Relaxed surfaces of Ti4NiAg (P4/mmm)

Miller indices refer to the conventional cell with roughly a = 3.0 Å, c = 10.9 Å. A slab's termination, or an adsorbate's site, needn't be the most stable one. Unless it was free, the lattice is the bulk crystal's, which may come from another functional.

A (103) slab (8 Ag, 8 Ni and 32 Ti atoms), relaxed in RPBE:
48
Lattice="6.0229 0 0 3.0114 14.1954 0 0 0 22.0001" pbc="T T F"
Ti 1.506 0.168 7.396
Ti 4.517 0.168 7.396
Ag 1.506 5.188 7.409
Ag 4.517 5.188 7.409
Ti 3.011 2.55 7.462
Ti 6.023 2.55 7.462
Ti 3.011 7.798 7.709
Ti 6.023 7.798 7.709
Ti 4.517 10.195 7.663
Ti 7.529 10.195 7.663
Ni 3.011 12.321 7.854
Ni 6.023 12.321 7.854
Ti 3.011 0.724 9.691
Ti 6.023 0.724 9.691
Ni 3.011 10.303 9.699
Ni 6.023 10.303 9.699
Ti 3.011 5.8 9.818
Ti 6.023 5.8 9.818
Ti 4.517 12.541 9.825
Ti 7.529 12.541 9.825
Ag 1.506 3.285 9.866
Ag 4.517 3.285 9.866
Ti 4.517 8.211 9.995
Ti 7.529 8.211 9.995
Ti 4.517 10.597 12.005
Ti 7.529 10.597 12.005
Ag 1.506 1.328 12.134
Ag 4.517 1.328 12.134
Ti 1.506 6.267 12.175
Ti 4.517 6.267 12.175
Ti 3.011 13.008 12.182
Ti 6.023 13.008 12.182
Ti 3.011 3.889 12.309
Ti 6.023 3.889 12.309
Ni 3.011 8.505 12.301
Ni 6.023 8.505 12.301
Ni 3.011 6.487 14.146
Ni 6.023 6.487 14.146
Ti 4.517 8.613 14.337
Ti 7.529 8.613 14.337
Ti 3.011 11.01 14.291
Ti 6.023 11.01 14.291
Ti 3.011 2.062 14.538
Ti 6.023 2.062 14.538
Ti 1.506 4.444 14.604
Ti 4.517 4.444 14.604
Ag 4.517 13.62 14.591
Ag 7.529 13.62 14.591

A (103) slab with H added as an adsorbate (8 Ag, 1 H, 8 Ni and 32 Ti atoms), relaxed in RPBE with the first 24 atoms held:
49
Lattice="6.0229 0 0 3.0114 14.1954 0 0 0 22.0001" pbc="T T F"
Ti 1.506 0.168 6.146
Ti 4.517 0.168 6.146
Ti 3.011 2.55 6.212
Ti 6.023 2.55 6.212
Ag 1.506 5.188 6.159
Ag 4.517 5.188 6.159
Ti 4.517 10.195 6.413
Ti 7.529 10.195 6.413
Ti 3.011 7.798 6.459
Ti 6.023 7.798 6.459
Ni 3.011 12.321 6.604
Ni 6.023 12.321 6.604
Ti 3.011 0.724 8.441
Ti 6.023 0.724 8.441
Ni 3.011 10.303 8.449
Ni 6.023 10.303 8.449
Ag 1.506 3.285 8.616
Ag 4.517 3.285 8.616
Ti 3.011 5.8 8.568
Ti 6.023 5.8 8.568
Ti 4.517 12.541 8.575
Ti 7.529 12.541 8.575
Ti 4.517 8.211 8.745
Ti 7.529 8.211 8.745
Ti 4.517 10.601 10.739
Ti 7.529 10.594 10.747
Ag 1.506 1.32 10.883
Ag 4.517 1.332 10.891
Ti 1.506 6.272 10.927
Ti 4.517 6.272 10.923
Ti 3.003 13.006 10.94
Ti 6.032 13.006 10.94
Ti 3.009 3.894 11.062
Ti 6.026 3.894 11.062
Ni 3.041 8.511 11.051
Ni 5.993 8.511 11.051
Ni 3.017 6.492 12.891
Ni 6.018 6.492 12.891
Ti 4.517 8.635 13.135
Ti 7.529 8.609 13.053
Ti 3.028 10.991 13.059
Ti 6.006 10.991 13.059
Ti 3.011 2.072 13.29
Ti 6.023 2.072 13.29
Ag 4.517 13.637 13.349
Ag 7.529 13.599 13.335
Ti 1.506 4.454 13.357
Ti 4.517 4.452 13.351
H 4.517 10.283 14.168

A (103) slab with H added as an adsorbate (8 Ag, 1 H, 8 Ni and 32 Ti atoms), relaxed in RPBE with the first 24 atoms held:
49
Lattice="6.0229 0 0 3.0114 14.1954 0 0 0 22.0001" pbc="T T F"
Ti 1.506 0.168 6.146
Ti 4.517 0.168 6.146
Ti 3.011 2.55 6.212
Ti 6.023 2.55 6.212
Ag 1.506 5.188 6.159
Ag 4.517 5.188 6.159
Ti 4.517 10.195 6.413
Ti 7.529 10.195 6.413
Ti 3.011 7.798 6.459
Ti 6.023 7.798 6.459
Ni 3.011 12.321 6.604
Ni 6.023 12.321 6.604
Ti 3.011 0.724 8.441
Ti 6.023 0.724 8.441
Ni 3.011 10.303 8.449
Ni 6.023 10.303 8.449
Ag 1.506 3.285 8.616
Ag 4.517 3.285 8.616
Ti 3.011 5.8 8.568
Ti 6.023 5.8 8.568
Ti 4.517 12.541 8.575
Ti 7.529 12.541 8.575
Ti 4.517 8.211 8.745
Ti 7.529 8.211 8.745
Ti 4.517 10.592 10.757
Ti 7.529 10.587 10.755
Ag 1.506 1.308 10.868
Ag 4.517 1.315 10.886
Ti 1.506 6.264 10.931
Ti 4.517 6.258 10.925
Ti 3.006 12.999 10.937
Ti 6.028 12.999 10.937
Ti 3.004 3.882 11.061
Ti 6.03 3.882 11.061
Ni 3.017 8.495 11.054
Ni 6.017 8.495 11.054
Ni 3.027 6.477 12.898
Ni 6.007 6.477 12.898
Ti 3.007 10.999 13.04
Ti 6.028 10.999 13.04
Ti 4.517 8.613 13.093
Ti 7.529 8.593 13.086
Ti 2.972 2.062 13.273
Ti 6.063 2.062 13.273
Ti 4.517 4.421 13.333
Ag 7.529 13.649 13.33
Ti 1.506 4.456 13.378
Ag 4.517 13.588 13.35
H 1.506 2.755 14.41
